Relaxed structures: CaTeO4

In CaTeO4, one Ca atom in 8 was replaced by Mg, Sc or Sb. All runs used one cell of 48 atoms, in which the atoms and the lattice relaxed.

CaTeO4 (P2/c), relaxed in PBEsol:
{"group": "P2/c", "cell": {"a": 5.18, "b": 5.818, "c": 5.243, "beta": 94.39}, "sites": [["Ca", "2e", 0, 0.178, 0.75], ["O", "4g", 0.2531, 0.133, 0.1197], ["O", "4g", 0.2987, 0.4062, 0.5533], ["Te", "2f", 0.5, 0.3399, 0.25]]}

CaTeO4 (P2/c), relaxed in r2SCAN+D3(BJ)-ATM:
{"group": "P2/c", "cell": {"a": 5.177, "b": 5.805, "c": 5.215, "beta": 94.1}, "sites": [["Ca", "2e", 0, 0.1779, 0.75], ["O", "4g", 0.255, 0.1344, 0.1207], ["O", "4g", 0.3008, 0.4064, 0.5541], ["Te", "2f", 0.5, 0.3403, 0.25]]}

CaTeO4 (P2/c), relaxed in HSE06:
{"group": "P2/c", "cell": {"a": 5.174, "b": 5.875, "c": 5.209, "beta": 93.77}, "sites": [["Ca", "2e", 0, 0.1742, 0.75], ["O", "4g", 0.2551, 0.1418, 0.1226], ["O", "4g", 0.3043, 0.4056, 0.5569], ["Te", "2f", 0.5, 0.3443, 0.25]]}

Mg substituting for Ca in CaTeO4 (P2/c), 1 in 8, relaxed in r2SCAN:
{"group": "C2", "cell": {"a": 14.063, "b": 11.583, "c": 10.265, "beta": 132.31}, "sites": [["Ca", "2a", 0, 0.9651, 0], ["Ca", "2b", 0, 0.4666, 0.5], ["Ca", "2b", 0, 0.9621, 0.5], ["Ca", "4c", 0.2474, 0.2882, 0.7477], ["Ca", "4c", 0.2487, 0.285, 0.2487], ["Mg", "2a", 0, 0.4517, 0], ["O", "4c", 0.0616, 0.3112, 0.1844], ["O", "4c", 0.0626, 0.3093, 0.6916], ["O", "4c", 0.0658, 0.8081, 0.1906], ["O", "4c", 0.0661, 0.8071, 0.695], ["O", "4c", 0.0933, 0.5737, 0.2377], ["O", "4c", 0.0992, 0.5776, 0.7519], ["O", "4c", 0.0998, 0.0787, 0.7466], ["O", "4c", 0.1006, 0.0802, 0.25], ["O", "4c", 0.1501, 0.6716, 0.4959], ["O", "4c", 0.151, 0.1694, 0.0011], ["O", "4c", 0.1517, 0.1722, 0.5023], ["O", "4c", 0.1553, 0.6762, 0.0054], ["O", "4c", 0.1721, 0.447, 0.056], ["O", "4c", 0.1841, 0.9401, 0.5565], ["O", "4c", 0.1854, 0.4434, 0.5583], ["O", "4c", 0.1855, 0.9391, 0.0491], ["Te", "4c", 0.0001, 0.2055, 0.2474], ["Te", "4c", 0.0016, 0.7043, 0.7555], ["Te", "4c", 0.2476, 0.5452, 0.4939], ["Te", "4c", 0.2476, 0.5444, 0.0043]]}

Mg substituting for Ca in CaTeO4 (P2/c), 1 in 8, relaxed in PBEsol:
{"group": "C2", "cell": {"a": 14.04, "b": 11.56, "c": 10.255, "beta": 132.05}, "sites": [["Ca", "2a", 0, 0.9656, 0], ["Ca", "2b", 0, 0.4671, 0.5], ["Ca", "2b", 0, 0.9628, 0.5], ["Ca", "4c", 0.2474, 0.2877, 0.7478], ["Ca", "4c", 0.2487, 0.2845, 0.2485], ["Mg", "2a", 0, 0.4526, 0], ["O", "4c", 0.0626, 0.3124, 0.1847], ["O", "4c", 0.0634, 0.3108, 0.6914], ["O", "4c", 0.0664, 0.8096, 0.1905], ["O", "4c", 0.0667, 0.8087, 0.6947], ["O", "4c", 0.0936, 0.5738, 0.2369], ["O", "4c", 0.0999, 0.5779, 0.7509], ["O", "4c", 0.1003, 0.0788, 0.7458], ["O", "4c", 0.1014, 0.0802, 0.2495], ["O", "4c", 0.1495, 0.6716, 0.4968], ["O", "4c", 0.1503, 0.1692, 0.0019], ["O", "4c", 0.1511, 0.172, 0.5032], ["O", "4c", 0.1548, 0.6762, 0.0061], ["O", "4c", 0.172, 0.4452, 0.0561], ["O", "4c", 0.1837, 0.9386, 0.5571], ["O", "4c", 0.1846, 0.4418, 0.5583], ["O", "4c", 0.1846, 0.9376, 0.0494], ["Te", "4c", 0.0002, 0.206, 0.2476], ["Te", "4c", 0.0017, 0.705, 0.7555], ["Te", "4c", 0.2475, 0.5446, 0.4939], ["Te", "4c", 0.2478, 0.5438, 0.0041]]}

Mg substituting for Ca in CaTeO4 (P2/c), 1 in 8, relaxed in r2SCAN+D3(BJ)-ATM:
{"group": "C2", "cell": {"a": 14.027, "b": 11.527, "c": 10.243, "beta": 132.3}, "sites": [["Ca", "2a", 0, 0.9658, 0], ["Ca", "2b", 0, 0.4674, 0.5], ["Ca", "2b", 0, 0.9626, 0.5], ["Ca", "4c", 0.2472, 0.2879, 0.7476], ["Ca", "4c", 0.2489, 0.2842, 0.2488], ["Mg", "2a", 0, 0.4518, 0], ["O", "4c", 0.062, 0.3121, 0.1847], ["O", "4c", 0.0627, 0.3103, 0.6918], ["O", "4c", 0.0661, 0.8089, 0.1908], ["O", "4c", 0.0664, 0.808, 0.6955], ["O", "4c", 0.0931, 0.5736, 0.237], ["O", "4c", 0.0997, 0.5779, 0.752], ["O", "4c", 0.0999, 0.079, 0.7463], ["O", "4c", 0.1013, 0.0805, 0.2503], ["O", "4c", 0.1496, 0.6714, 0.4955], ["O", "4c", 0.1504, 0.1691, 0.001], ["O", "4c", 0.1516, 0.1719, 0.5026], ["O", "4c", 0.1553, 0.6762, 0.0057], ["O", "4c", 0.1721, 0.4463, 0.0561], ["O", "4c", 0.1839, 0.9391, 0.5564], ["O", "4c", 0.1849, 0.4425, 0.5576], ["O", "4c", 0.185, 0.9382, 0.0486], ["Te", "4c", 0.0003, 0.2059, 0.2476], ["Te", "4c", 0.0018, 0.7047, 0.7559], ["Te", "4c", 0.2473, 0.5447, 0.4935], ["Te", "4c", 0.2478, 0.5439, 0.0046]]}

Mg substituting for Ca in CaTeO4 (P2/c), 1 in 8, relaxed in HSE06:
{"group": "C2", "cell": {"a": 14.056, "b": 11.66, "c": 10.242, "beta": 132.47}, "sites": [["Ca", "2a", 0, 0.963, 0], ["Ca", "2b", 0, 0.4646, 0.5], ["Ca", "2b", 0, 0.9606, 0.5], ["Ca", "4c", 0.2476, 0.2891, 0.7478], ["Ca", "4c", 0.2481, 0.2874, 0.248], ["Mg", "2a", 0, 0.4517, 0], ["O", "4c", 0.0605, 0.3086, 0.1838], ["O", "4c", 0.0625, 0.3063, 0.6912], ["O", "4c", 0.0652, 0.8055, 0.1905], ["O", "4c", 0.0655, 0.8042, 0.6943], ["O", "4c", 0.0936, 0.574, 0.24], ["O", "4c", 0.0974, 0.5771, 0.7516], ["O", "4c", 0.0984, 0.0797, 0.2492], ["O", "4c", 0.0993, 0.0781, 0.7474], ["O", "4c", 0.1518, 0.6721, 0.4968], ["O", "4c", 0.1523, 0.1725, 0.5011], ["O", "4c", 0.1529, 0.1699, 0.0013], ["O", "4c", 0.1553, 0.6759, 0.0045], ["O", "4c", 0.1722, 0.4494, 0.0559], ["O", "4c", 0.1844, 0.943, 0.5565], ["O", "4c", 0.1865, 0.4462, 0.5598], ["O", "4c", 0.1866, 0.9418, 0.05], ["Te", "4c", 0.0006, 0.2039, 0.7531], ["Te", "4c", 0.0011, 0.7027, 0.7545], ["Te", "4c", 0.2471, 0.5459, 0.0038], ["Te", "4c", 0.2483, 0.5469, 0.4953]]}

Sc substituting for Ca in CaTeO4 (P2/c), 1 in 8, relaxed in r2SCAN:
{"group": "C2", "cell": {"a": 14.098, "b": 11.56, "c": 10.248, "beta": 131.73}, "sites": [["Ca", "2a", 0, 0.9662, 0], ["Ca", "2b", 0, 0.4701, 0.5], ["Ca", "2b", 0, 0.9637, 0.5], ["Ca", "4c", 0.2459, 0.7784, 0.7445], ["Ca", "4c", 0.2459, 0.2887, 0.747], ["O", "4c", 0.0625, 0.3135, 0.6934], ["O", "4c", 0.0636, 0.3152, 0.1826], ["O", "4c", 0.067, 0.8099, 0.6972], ["O", "4c", 0.0671, 0.8083, 0.1903], ["O", "4c", 0.0899, 0.5707, 0.2325], ["O", "4c", 0.1014, 0.0793, 0.7474], ["O", "4c", 0.1035, 0.58, 0.7544], ["O", "4c", 0.1056, 0.0825, 0.2524], ["O", "4c", 0.1449, 0.6694, 0.4894], ["O", "4c", 0.148, 0.1703, 0.9996], ["O", "4c", 0.1522, 0.1717, 0.5034], ["O", "4c", 0.1549, 0.6753, 0.0069], ["O", "4c", 0.1718, 0.4454, 0.0552], ["O", "4c", 0.183, 0.4405, 0.5548], ["O", "4c", 0.1838, 0.9377, 0.0478], ["O", "4c", 0.1843, 0.9376, 0.5584], ["Sc", "2a", 0, 0.4497, 0], ["Te", "4c", 0.0015, 0.2069, 0.2491], ["Te", "4c", 0.0036, 0.7055, 0.7587], ["Te", "4c", 0.2467, 0.5431, 0.4923], ["Te", "4c", 0.2499, 0.5451, 0.005]]}

Sc substituting for Ca in CaTeO4 (P2/c), 1 in 8, relaxed in PBEsol:
{"group": "C2", "cell": {"a": 14.071, "b": 11.535, "c": 10.233, "beta": 131.51}, "sites": [["Ca", "2a", 0, 0.9667, 0], ["Ca", "2b", 0, 0.4706, 0.5], ["Ca", "2b", 0, 0.9641, 0.5], ["Ca", "4c", 0.2459, 0.2883, 0.747], ["Ca", "4c", 0.2461, 0.7781, 0.7449], ["O", "4c", 0.063, 0.3149, 0.6933], ["O", "4c", 0.0644, 0.3164, 0.1825], ["O", "4c", 0.0677, 0.8117, 0.697], ["O", "4c", 0.0678, 0.8099, 0.1901], ["O", "4c", 0.09, 0.5706, 0.2317], ["O", "4c", 0.1013, 0.0796, 0.7463], ["O", "4c", 0.1043, 0.5804, 0.7532], ["O", "4c", 0.1062, 0.0828, 0.2516], ["O", "4c", 0.1447, 0.6695, 0.4906], ["O", "4c", 0.1471, 0.17, 0.0003], ["O", "4c", 0.1515, 0.1716, 0.5042], ["O", "4c", 0.1549, 0.6754, 0.0079], ["O", "4c", 0.1712, 0.4441, 0.0556], ["O", "4c", 0.1824, 0.4392, 0.5553], ["O", "4c", 0.1829, 0.936, 0.0478], ["O", "4c", 0.1837, 0.9361, 0.5588], ["Sc", "2a", 0, 0.4492, 0], ["Te", "4c", 0.0016, 0.2071, 0.2493], ["Te", "4c", 0.0036, 0.7063, 0.7588], ["Te", "4c", 0.2465, 0.5425, 0.492], ["Te", "4c", 0.25, 0.0445, 0.9953]]}

Sc substituting for Ca in CaTeO4 (P2/c), 1 in 8, relaxed in r2SCAN+D3(BJ)-ATM:
{"group": "C2", "cell": {"a": 14.061, "b": 11.503, "c": 10.228, "beta": 131.71}, "sites": [["Ca", "2a", 0, 0.967, 0], ["Ca", "2b", 0, 0.471, 0.5], ["Ca", "2b", 0, 0.9642, 0.5], ["Ca", "4c", 0.2458, 0.2883, 0.747], ["Ca", "4c", 0.2459, 0.7776, 0.7446], ["O", "4c", 0.0627, 0.3147, 0.6938], ["O", "4c", 0.064, 0.3158, 0.1829], ["O", "4c", 0.0674, 0.811, 0.6977], ["O", "4c", 0.0674, 0.8092, 0.1907], ["O", "4c", 0.0899, 0.5709, 0.2322], ["O", "4c", 0.1018, 0.0796, 0.7473], ["O", "4c", 0.1041, 0.5803, 0.7545], ["O", "4c", 0.1064, 0.0826, 0.2528], ["O", "4c", 0.1443, 0.6692, 0.4892], ["O", "4c", 0.1476, 0.17, 0.9995], ["O", "4c", 0.1521, 0.1714, 0.5038], ["O", "4c", 0.1546, 0.6751, 0.007], ["O", "4c", 0.1719, 0.4445, 0.0551], ["O", "4c", 0.1824, 0.4395, 0.554], ["O", "4c", 0.1834, 0.9368, 0.0473], ["O", "4c", 0.1841, 0.9366, 0.5583], ["Sc", "2a", 0, 0.4503, 0], ["Te", "4c", 0.0017, 0.2074, 0.2494], ["Te", "4c", 0.0037, 0.706, 0.7588], ["Te", "4c", 0.2466, 0.5426, 0.4921], ["Te", "4c", 0.2499, 0.0447, 0.9949]]}

Sc substituting for Ca in CaTeO4 (P2/c), 1 in 8, relaxed in HSE06:
{"group": "C2", "cell": {"a": 14.101, "b": 11.641, "c": 10.214, "beta": 131.9}, "sites": [["Ca", "2a", 0, 0.9634, 0], ["Ca", "2b", 0, 0.4675, 0.5], ["Ca", "2b", 0, 0.962, 0.5], ["Ca", "4c", 0.2458, 0.7811, 0.744], ["Ca", "4c", 0.2462, 0.2901, 0.747], ["O", "4c", 0.0622, 0.3106, 0.6927], ["O", "4c", 0.0622, 0.3133, 0.1812], ["O", "4c", 0.066, 0.8064, 0.6962], ["O", "4c", 0.0664, 0.8052, 0.19], ["O", "4c", 0.09, 0.5706, 0.2344], ["O", "4c", 0.1008, 0.0786, 0.7483], ["O", "4c", 0.1011, 0.5789, 0.754], ["O", "4c", 0.1034, 0.0818, 0.2515], ["O", "4c", 0.1467, 0.6699, 0.4902], ["O", "4c", 0.1509, 0.1711, 0.0005], ["O", "4c", 0.1536, 0.1725, 0.5025], ["O", "4c", 0.155, 0.6752, 0.0062], ["O", "4c", 0.1714, 0.448, 0.0548], ["O", "4c", 0.1841, 0.4436, 0.5561], ["O", "4c", 0.1846, 0.9409, 0.5586], ["O", "4c", 0.1851, 0.9406, 0.0488], ["Sc", "2a", 0, 0.4486, 0], ["Te", "4c", 0.0008, 0.2057, 0.248], ["Te", "4c", 0.003, 0.7033, 0.7579], ["Te", "4c", 0.2474, 0.545, 0.4936], ["Te", "4c", 0.2493, 0.5467, 0.0046]]}

Sb substituting for Ca in CaTeO4 (P2/c), 1 in 8, relaxed in r2SCAN:
{"group": "C2", "cell": {"a": 14.168, "b": 11.545, "c": 10.388, "beta": 131.74}, "sites": [["Ca", "2a", 0, 0.9635, 0], ["Ca", "2b", 0, 0.4677, 0.5], ["Ca", "2b", 0, 0.9674, 0.5], ["Ca", "4c", 0.2433, 0.7811, 0.7424], ["Ca", "4c", 0.2488, 0.2836, 0.7495], ["O", "4c", 0.063, 0.3156, 0.1795], ["O", "4c", 0.0646, 0.8103, 0.6935], ["O", "4c", 0.0654, 0.3142, 0.6955], ["O", "4c", 0.0665, 0.808, 0.1928], ["O", "4c", 0.1002, 0.5784, 0.7504], ["O", "4c", 0.1022, 0.5765, 0.2551], ["O", "4c", 0.1031, 0.0818, 0.2476], ["O", "4c", 0.1047, 0.0794, 0.7536], ["O", "4c", 0.1465, 0.6708, 0.4984], ["O", "4c", 0.1487, 0.6712, 0.9988], ["O", "4c", 0.1503, 0.173, 0.4967], ["O", "4c", 0.1524, 0.1724, 0.003], ["O", "4c", 0.1812, 0.4367, 0.0546], ["O", "4c", 0.1833, 0.9407, 0.5547], ["O", "4c", 0.1846, 0.9396, 0.0547], ["O", "4c", 0.1852, 0.4395, 0.5594], ["Sb", "2a", 0, 0.4522, 0], ["Te", "4c", 0.0005, 0.705, 0.25], ["Te", "4c", 0.0022, 0.2073, 0.7538], ["Te", "4c", 0.2486, 0.0443, 0.4961], ["Te", "4c", 0.2487, 0.5452, 0.9988]]}

Sb substituting for Ca in CaTeO4 (P2/c), 1 in 8, relaxed in PBEsol:
{"group": "C2", "cell": {"a": 14.145, "b": 11.537, "c": 10.358, "beta": 131.55}, "sites": [["Ca", "2a", 0, 0.9646, 0], ["Ca", "2b", 0, 0.4682, 0.5], ["Ca", "2b", 0, 0.9672, 0.5], ["Ca", "4c", 0.2438, 0.7802, 0.7426], ["Ca", "4c", 0.2487, 0.2839, 0.7493], ["O", "4c", 0.0644, 0.3163, 0.1814], ["O", "4c", 0.0659, 0.8119, 0.694], ["O", "4c", 0.066, 0.3153, 0.695], ["O", "4c", 0.067, 0.8097, 0.1921], ["O", "4c", 0.1008, 0.576, 0.2507], ["O", "4c", 0.1013, 0.5791, 0.7498], ["O", "4c", 0.1036, 0.082, 0.2476], ["O", "4c", 0.1039, 0.0795, 0.7516], ["O", "4c", 0.1457, 0.6704, 0.4978], ["O", "4c", 0.1491, 0.6714, 0.0009], ["O", "4c", 0.1499, 0.1723, 0.4988], ["O", "4c", 0.151, 0.1722, 0.003], ["O", "4c", 0.1806, 0.4362, 0.0555], ["O", "4c", 0.1827, 0.9385, 0.5555], ["O", "4c", 0.1837, 0.9381, 0.0547], ["O", "4c", 0.1843, 0.4382, 0.5592], ["Sb", "2a", 0, 0.4541, 0], ["Te", "4c", 0.0003, 0.7061, 0.7511], ["Te", "4c", 0.0017, 0.2076, 0.7525], ["Te", "4c", 0.2489, 0.0432, 0.4973], ["Te", "4c", 0.2494, 0.5449, 0.9992]]}

Sb substituting for Ca in CaTeO4 (P2/c), 1 in 8, relaxed in r2SCAN+D3(BJ)-ATM:
{"group": "C2", "cell": {"a": 14.126, "b": 11.483, "c": 10.369, "beta": 131.7}, "sites": [["Ca", "2a", 0, 0.9642, 0], ["Ca", "2b", 0, 0.4686, 0.5], ["Ca", "2b", 0, 0.968, 0.5], ["Ca", "4c", 0.2434, 0.7804, 0.7425], ["Ca", "4c", 0.2487, 0.2829, 0.7495], ["O", "4c", 0.0633, 0.3165, 0.1797], ["O", "4c", 0.0649, 0.8114, 0.6939], ["O", "4c", 0.0656, 0.3153, 0.6958], ["O", "4c", 0.0668, 0.8088, 0.1931], ["O", "4c", 0.1008, 0.5787, 0.7506], ["O", "4c", 0.1025, 0.5766, 0.2552], ["O", "4c", 0.1038, 0.0819, 0.2478], ["O", "4c", 0.1053, 0.0796, 0.7536], ["O", "4c", 0.1458, 0.6705, 0.4983], ["O", "4c", 0.1484, 0.6711, 0.9988], ["O", "4c", 0.1501, 0.1727, 0.4969], ["O", "4c", 0.152, 0.1721, 0.003], ["O", "4c", 0.181, 0.4359, 0.0543], ["O", "4c", 0.1832, 0.9396, 0.5545], ["O", "4c", 0.1843, 0.9387, 0.0543], ["O", "4c", 0.1847, 0.4384, 0.5589], ["Sb", "2a", 0, 0.4534, 0], ["Te", "4c", 0.0005, 0.7055, 0.2501], ["Te", "4c", 0.0021, 0.2079, 0.7537], ["Te", "4c", 0.2486, 0.0437, 0.496], ["Te", "4c", 0.2488, 0.5448, 0.9989]]}

Sb substituting for Ca in CaTeO4 (P2/c), 1 in 8, relaxed in HSE06:
{"group": "C2", "cell": {"a": 14.186, "b": 11.651, "c": 10.359, "beta": 132.02}, "sites": [["Ca", "2a", 0, 0.9614, 0], ["Ca", "2b", 0, 0.4648, 0.5], ["Ca", "2b", 0, 0.9654, 0.5], ["Ca", "4c", 0.243, 0.7839, 0.7418], ["Ca", "4c", 0.2494, 0.286, 0.7495], ["O", "4c", 0.0616, 0.3133, 0.1792], ["O", "4c", 0.0636, 0.8063, 0.6925], ["O", "4c", 0.0652, 0.3102, 0.6946], ["O", "4c", 0.0653, 0.8046, 0.1918], ["O", "4c", 0.0978, 0.5773, 0.75], ["O", "4c", 0.1003, 0.5761, 0.2547], ["O", "4c", 0.1008, 0.0807, 0.2474], ["O", "4c", 0.1034, 0.0784, 0.7542], ["O", "4c", 0.1489, 0.6718, 0.4991], ["O", "4c", 0.1501, 0.6713, 0.9988], ["O", "4c", 0.152, 0.1736, 0.4967], ["O", "4c", 0.1553, 0.1733, 0.0041], ["O", "4c", 0.182, 0.4403, 0.0546], ["O", "4c", 0.1838, 0.9443, 0.5553], ["O", "4c", 0.1855, 0.9436, 0.0559], ["O", "4c", 0.1859, 0.4429, 0.5597], ["Sb", "2a", 0, 0.4494, 0], ["Te", "4c", 0.0008, 0.7027, 0.2504], ["Te", "4c", 0.0027, 0.2055, 0.7541], ["Te", "4c", 0.2484, 0.5472, 0.9983], ["Te", "4c", 0.2485, 0.0463, 0.4961]]}
